Relaxed surfaces of YSF (P63/mmc)

Miller indices refer to the conventional cell with roughly a = 4.0 Å, c = 16.6 Å. A slab's termination, or an adsorbate's site, needn't be the most stable one. Unless it was free, the lattice is the bulk crystal's, which may come from another functional.

A (10-10) slab (12 F, 12 S and 12 Y atoms), relaxed in r2SCAN+rVV10 with the first 12 atoms held:
36
Lattice="4.0267 0 0 0 16.7238 0 0 0 26.9242" pbc="T T F"
F 2.013 4.181 12.3
S 2.013 9.805 12.3
Y 2.013 12.543 12.3
S 2.013 15.281 12.3
Y 0 0 13.462
F 0 4.181 13.462
Y 0 8.362 13.462
F 0 12.543 13.462
S 2.013 1.443 14.624
Y 2.013 4.181 14.624
S 2.013 6.919 14.624
F 2.013 12.543 14.624
F 2.013 12.543 7.679
S 0 9.785 8.786
Y 0 12.543 8.815
S 0 15.301 8.786
F 2.013 4.181 9.94
Y 2.013 8.569 9.975
F 2.013 12.543 10.034
Y 2.013 16.516 9.975
S 0 1.418 11.071
S 0 6.944 11.071
Y 0 4.181 11.162
F 0 12.543 11.156
F 0 4.181 15.769
Y 0 12.543 15.762
S 0 9.78 15.853
S 0 15.305 15.853
Y 2.013 0.208 16.949
F 2.013 4.181 16.89
Y 2.013 8.154 16.949
F 2.013 12.543 16.984
S 0 1.423 18.138
Y 0 4.181 18.109
S 0 6.939 18.138
F 2.013 4.181 19.245

A (0001) slab (8 F, 8 S and 8 Y atoms), relaxed in r2SCAN+rVV10 with the first 10 atoms held:
24
Lattice="4.0267 0 0 0 6.9745 0 0 0 32.0238" pbc="T T F"
S 0 2.325 13.274
S 2.013 5.812 13.274
F 0 0 16.012
F 2.013 1.162 16.012
Y 0 2.325 16.012
F 2.013 3.487 16.012
F 0 4.65 16.012
Y 2.013 5.812 16.012
S 0 2.325 18.75
S 2.013 5.812 18.75
F 2.013 5.093 7.332
F 0 2.757 7.731
Y 2.013 3.412 8.344
S 0 4.547 10.312
S 2.013 1.265 10.351
Y 0 0.014 11.698
Y 2.013 3.479 11.967
Y 0 6.966 20.057
Y 2.013 3.501 20.326
S 2.013 1.06 21.711
S 0 4.752 21.673
Y 0 6.899 23.68
F 2.013 6.245 24.293
F 0 1.605 24.692

A (20-21) slab (24 F, 24 S and 24 Y atoms), relaxed in r2SCAN+rVV10 with the first 31 atoms held:
72
Lattice="4.0267 0 0 2.0134 33.6288 0 0 0 28.0228" pbc="T T F"
S 2.013 0.592 11.996
F 4.027 11.752 11.991
Y 2.013 3.315 12.28
S 2.013 25.783 12.285
Y 4.027 15.91 12.424
S 2.013 6.038 12.564
Y 2.013 28.506 12.569
F 4.027 20.069 12.858
S 2.013 31.229 12.853
F 2.013 11.631 13.147
Y 4.027 24.227 13.291
F 4.027 3.194 13.436
S 2.013 17.225 13.73
F 4.027 28.386 13.725
S 4.027 8.788 14.019
Y 2.013 19.948 14.014
Y 4.027 32.544 14.158
Y 4.027 11.511 14.303
S 2.013 22.671 14.298
F 2.013 3.074 14.592
S 4.027 14.234 14.587
F 2.013 28.265 14.881
Y 2.013 7.232 15.026
F 4.027 19.828 15.17
S 4.027 0.23 15.464
F 2.013 11.39 15.459
Y 4.027 2.953 15.748
S 4.027 25.421 15.753
Y 2.013 15.549 15.893
S 4.027 5.676 16.032
Y 4.027 28.144 16.037
S 4.027 15.207 7.704
F 2.013 28.95 8.113
S 4.027 26.228 8.827
Y 2.013 16.095 8.962
Y 4.027 28.935 9.17
S 4.027 31.741 9.28
F 2.013 20.433 9.405
F 4.027 11.862 9.653
Y 2.013 24.813 9.837
S 4.027 17.646 10.391
S 2.013 9.063 10.542
F 2.013 29.314 10.481
Y 4.027 20.312 10.589
Y 2.013 11.85 10.75
S 4.027 23.129 10.748
Y 2.013 32.686 10.656
F 4.027 3.465 11.089
S 2.013 14.515 11.234
F 4.027 28.335 11.366
Y 4.027 7.766 11.572
F 2.013 20.446 11.779
F 2.013 19.322 16.225
F 4.027 10.535 16.441
S 4.026 30.896 16.41
Y 2.013 23.627 16.713
F 2.014 2.548 16.962
F 2.013 28.073 17.25
S 4.027 16.586 17.29
Y 4.027 19.392 17.427
Y 2.013 10.627 17.597
Y 2.013 32.359 17.631
S 4.027 22.218 17.673
S 2.014 8.05 17.779
F 4.028 3.584 18.033
Y 4.027 6.096 18.602
F 2.013 19.381 18.58
F 4.027 11.104 18.711
S 4.026 33.49 18.945
Y 2.011 2.576 19.209
S 2.014 5.188 20.006
F 4.024 2.272 20.121

A (10-11) slab (24 F, 24 S and 24 Y atoms), relaxed in r2SCAN+rVV10 with the first 26 atoms held:
72
Lattice="8.0535 0 0 2.0134 17.0835 0 0 0 25.5415" pbc="T T F"
Y 4.027 16.372 11.064
Y 8.053 16.372 11.064
F 2.013 12.042 11.348
F 6.04 12.042 11.348
F 2.013 3.381 11.917
F 6.04 3.381 11.917
S 4.027 9.124 11.927
S 8.053 9.124 11.927
S 4.027 0.464 12.496
S 8.053 0.464 12.496
Y 4.027 11.804 12.486
Y 8.053 11.804 12.486
Y 2.013 7.474 12.771
Y 6.04 7.474 12.771
S 4.027 14.484 13.045
S 8.053 14.484 13.045
Y 4.027 3.144 13.055
Y 8.053 3.144 13.055
S 4.027 5.824 13.614
S 8.053 5.824 13.614
F 2.013 11.567 13.624
F 6.04 11.567 13.624
F 2.013 2.907 14.193
F 6.04 2.907 14.193
Y 2.013 15.66 14.478
Y 6.04 15.66 14.478
F 3.971 12.834 8.032
F 8.109 12.833 8.035
Y 8.055 0.328 8.108
S 2.015 9.784 8.256
S 6.038 9.813 8.288
F 8.05 4.05 8.497
F 4.027 4.17 8.539
S 6.009 1.291 9.141
Y 2.014 12.338 9.073
Y 6.039 12.451 9.116
S 2.041 1.295 9.152
Y 4.038 8.479 9.381
Y 8.041 8.488 9.383
S 2.015 15.246 9.497
Y 2.021 3.964 9.723
Y 6.035 3.957 9.719
S 6.037 15.051 9.838
S 2.008 6.681 10.102
S 6.044 6.675 10.103
F 4.024 11.789 10.179
F 8.056 11.788 10.182
F 4.027 3.905 10.893
F 8.053 3.96 10.89
F 4.026 11.043 14.648
F 8.054 10.988 14.652
F 4.029 3.159 15.362
F 8.051 3.16 15.36
S 2.01 8.273 15.439
S 6.045 8.267 15.44
S 4.03 16.98 15.704
Y 2.019 10.991 15.822
Y 6.033 10.984 15.819
S 8.052 16.786 16.045
Y 4.016 6.469 16.16
Y 8.065 6.46 16.159
Y 2.015 2.497 16.426
S 2.045 13.657 16.401
S 6.013 13.653 16.39
Y 6.039 2.61 16.469
F 4.027 10.778 17.002
F 8.057 10.898 17.045
S 2.016 5.136 17.254
S 6.039 5.164 17.285
Y 8.052 14.62 17.434
F 4.083 2.114 17.509
F 7.998 2.115 17.506
